Relaxed structures: C2/m Ni3Sn4(001) on P63/mmc Pt2Si3(10-10)

2 cells of Ni3Sn4(001) on 1 of Pt2Si3(10-10), with [010] along [1-210]; the film is strained by −1.1% and −3.4% in the plane and +2.6% along its normal. The learned potential PET-MAD placed the film on the substrate, for up to three pairs of terminations. DFT then relaxed up to 6 Å on each side of the interface, with the rest of the substrate held and the rest of the film rigid, and the same atoms of each slab alone.

The interface (18 Ni, 16 Pt, 24 Si and 24 Sn atoms), relaxed in r2SCAN+rVV10:
82
Lattice="3.9026 0 0 0 12.003 0 0 0 40.96" pbc="T T F"
Si 3.901 9.014 6.606
Si 1.949 0.762 7.35
Si 1.952 5.258 7.347
Pt 1.949 7.651 7.324
Pt 1.948 10.373 7.316
Pt 3.902 1.645 8.43
Pt 3.902 4.373 8.426
Si 3.901 6.775 8.419
Si 3.901 11.246 8.416
Si 1.952 3.011 9.448
Si 1.954 9.002 9.571
Si 3.902 0.783 10.655
Si 0 5.221 10.654
Pt 0.001 7.649 10.663
Pt 3.902 10.358 10.653
Pt 1.951 1.644 11.768
Pt 1.951 4.357 11.768
Si 1.951 6.779 11.768
Si 1.951 11.226 11.768
Si 0 3.001 12.895
Si 0 9.002 12.895
Si 1.941 0.765 13.995
Si 1.96 5.225 14.021
Pt 1.956 7.662 14
Pt 1.947 10.36 14.06
Pt 3.889 1.641 15.066
Si 0.005 6.752 15.093
Si 3.897 11.233 15.146
Pt 0.012 4.358 15.198
Si 1.96 3.271 16.304
Si 1.955 9.051 16.37
Si 3.901 0.694 17.313
Pt 0.003 7.672 17.264
Pt 0.004 10.341 17.355
Si 0.007 5.281 17.456
Pt 1.949 1.72 18.19
Si 1.955 6.92 18.388
Pt 1.96 4.446 18.599
Si 1.955 11.215 18.63
Si 0.002 2.756 19.409
Ni 0.007 4.568 20.781
Sn 1.958 6.412 20.888
Ni 1.959 10.819 20.855
Sn 0.007 0.499 20.982
Sn 0.007 9.169 21.361
Sn 1.957 3.131 21.678
Ni 0.007 6.857 22.437
Ni 1.958 0.84 22.632
Sn 1.959 10.481 23.439
Sn 0.007 4.578 23.509
Sn 1.958 7.32 24.096
Sn 0.007 1.304 24.165
Ni 0.007 8.985 24.243
Ni 1.958 3.027 24.297
Ni 0.007 3.362 25.941
Ni 1.958 9.364 25.941
Sn 1.959 5.105 26.044
Sn 0.007 11.106 26.044
Sn 1.958 1.848 26.713
Sn 0.007 7.849 26.713
Ni 0.007 5.558 27.668
Ni 1.959 11.559 27.668
Sn 0.007 3.269 28.622
Sn 1.958 9.271 28.622
Sn 0.007 0.015 29.289
Sn 1.959 6.017 29.289
Ni 1.958 1.755 29.393
Ni 0.007 7.757 29.393
Ni 0.006 2.113 31.064
Ni 1.958 8.115 31.064
Sn 1.957 3.808 31.22
Sn 0.006 9.809 31.22
Sn 1.957 0.567 31.783
Sn 0.006 6.569 31.783
Ni 0.005 4.232 32.795
Ni 1.956 10.233 32.795
Sn 0.004 1.974 33.88
Sn 1.955 7.975 33.88
Ni 1.955 0.368 34.255
Ni 0.003 6.37 34.255
Sn 1.956 4.741 34.406
Sn 0.005 10.742 34.406

The strained slab of C2/m Ni3Sn4(001) alone (18 Ni and 24 Sn atoms), relaxed in r2SCAN+rVV10:
42
Lattice="3.9026 0 0 0 12.003 0 0 0 26.88" pbc="T T F"
Sn 0.009 0.504 6.692
Sn 1.96 6.506 6.693
Ni 0.009 4.848 6.851
Ni 1.961 10.848 6.85
Sn 1.96 3.227 7.26
Sn 0.009 9.227 7.26
Ni 1.961 0.945 8.315
Ni 0.009 6.946 8.316
Sn 0.01 4.625 9.318
Sn 1.961 10.627 9.318
Sn 0.01 1.39 9.872
Sn 1.961 7.392 9.873
Ni 1.961 3.079 10.018
Ni 0.01 9.081 10.018
Ni 0.01 3.437 11.712
Ni 1.961 9.438 11.712
Sn 1.962 5.179 11.816
Sn 0.011 11.181 11.816
Sn 1.962 1.922 12.485
Sn 0.01 7.923 12.485
Ni 0.011 5.632 13.439
Ni 1.962 11.633 13.439
Sn 0.01 3.344 14.393
Sn 1.961 9.345 14.393
Sn 0.011 0.089 15.06
Sn 1.962 6.091 15.06
Ni 1.961 1.83 15.164
Ni 0.01 7.831 15.164
Ni 0.01 2.188 16.835
Ni 1.961 8.189 16.835
Sn 1.96 3.882 16.991
Sn 0.009 9.884 16.991
Sn 1.96 0.641 17.554
Sn 0.009 6.643 17.554
Ni 0.008 4.306 18.566
Ni 1.96 10.308 18.566
Sn 0.007 2.048 19.652
Sn 1.958 8.05 19.652
Ni 1.958 0.443 20.026
Ni 0.007 6.444 20.026
Sn 1.96 4.815 20.177
Sn 0.008 10.817 20.177
